Relaxed surfaces of HgAl2Te4 (I-4)

Miller indices refer to the conventional cell with roughly a = 6.1 Å, c = 12.1 Å. A slab's termination, or an adsorbate's site, needn't be the most stable one. Unless it was free, the lattice is the bulk crystal's, which may come from another functional.

A (101) slab (6 Al, 3 Hg and 12 Te atoms), relaxed in r2SCAN+rVV10 with the first 7 atoms held:
21
Lattice="6.1774 0 0 -3.0887 6.6545 0 0 0 29.2794" pbc="T T F"
Te 1.522 6.025 12.602
Hg 3.089 3.787 13.352
Te 1.386 1.613 13.981
Al 0 6.398 14.72
Te -1.522 4.444 15.618
Al 0 2.354 16.088
Te 4.792 0.2 16.678
Te 4.379 2.181 6.977
Hg 5.81 0.399 8.401
Te 1.399 4.516 8.486
Al 3.147 2.657 9.146
Te 1.671 0.707 10.245
Al -0.001 5.187 10.578
Te -1.407 3.08 11.226
Te 1.46 3.17 18.143
Hg 3.131 1.028 18.76
Te -1.613 5.391 19.409
Al -0.004 3.464 20.304
Al 2.681 5.905 21.038
Te 4.598 1.541 21.212
Te 1.49 4.092 22.331

A (101) slab (6 Al, 3 Hg and 12 Te atoms), relaxed in r2SCAN+rVV10 with the first 9 atoms held:
21
Lattice="6.1774 0 0 -3.0887 6.6545 0 0 0 30.0459" pbc="T T F"
Hg 3.089 3.787 11.973
Te 1.386 1.613 12.602
Al 0 6.398 13.34
Te -1.522 4.444 14.239
Al 0 2.354 14.708
Te 4.792 0.2 15.299
Te 1.522 3.158 16.694
Hg 3.089 0.92 17.444
Te -1.703 5.401 18.073
Te 1.607 4.627 7.279
Te 1.493 0.52 8.432
Al 2.72 2.721 8.512
Al -0.011 5.274 9.189
Te -1.294 3.033 9.919
Te 1.508 6.021 11.257
Al -0.017 3.48 18.756
Te 4.627 1.576 19.75
Al 3.131 6.179 20.202
Te 1.736 3.933 20.746
Hg -0.141 5.397 21.908
Te 0.914 0.226 22.556

A (102) slab (10 Al, 5 Hg and 20 Te atoms), relaxed in r2SCAN+rVV10 with the first 7 atoms held:
35
Lattice="6.1774 0 0 0 17.0766 0 0 0 23.1452" pbc="T T F"
Te 1.703 3.674 11.394
Te 1.386 12.181 11.425
Al 3.089 5.903 11.525
Al 3.089 10.173 11.525
Hg 3.089 14.442 11.525
Te 1.522 16.802 11.532
Te 1.566 8.034 11.751
Te 1.732 12.524 6.717
Te 1.475 8.297 6.833
Te 1.08 4.017 6.991
Te 1.533 16.664 7.214
Al 2.595 10.333 7.741
Al 2.801 14.509 7.832
Hg 2.843 2.265 7.925
Hg 0.204 7.979 9.238
Al 0.017 3.931 9.319
Te 4.43 5.876 9.264
Te 4.908 14.336 9.293
Te 4.567 10.424 9.39
Al 0.029 16.632 9.36
Te 4.755 1.699 9.75
Te 4.548 1.407 13.478
Te 4.77 10.003 13.526
Hg 6.132 3.72 13.602
Te 4.671 6.109 13.66
Al 0.031 12.24 13.738
Al 0.017 16.353 13.682
Te 4.573 14.33 13.925
Al 2.659 1.43 15.174
Hg 2.589 9.992 15.335
Al 2.753 5.852 15.367
Te 1.46 16.417 15.839
Te 1.271 12.285 15.939
Te 1.597 3.614 16.05
Te 1.682 7.692 16.594
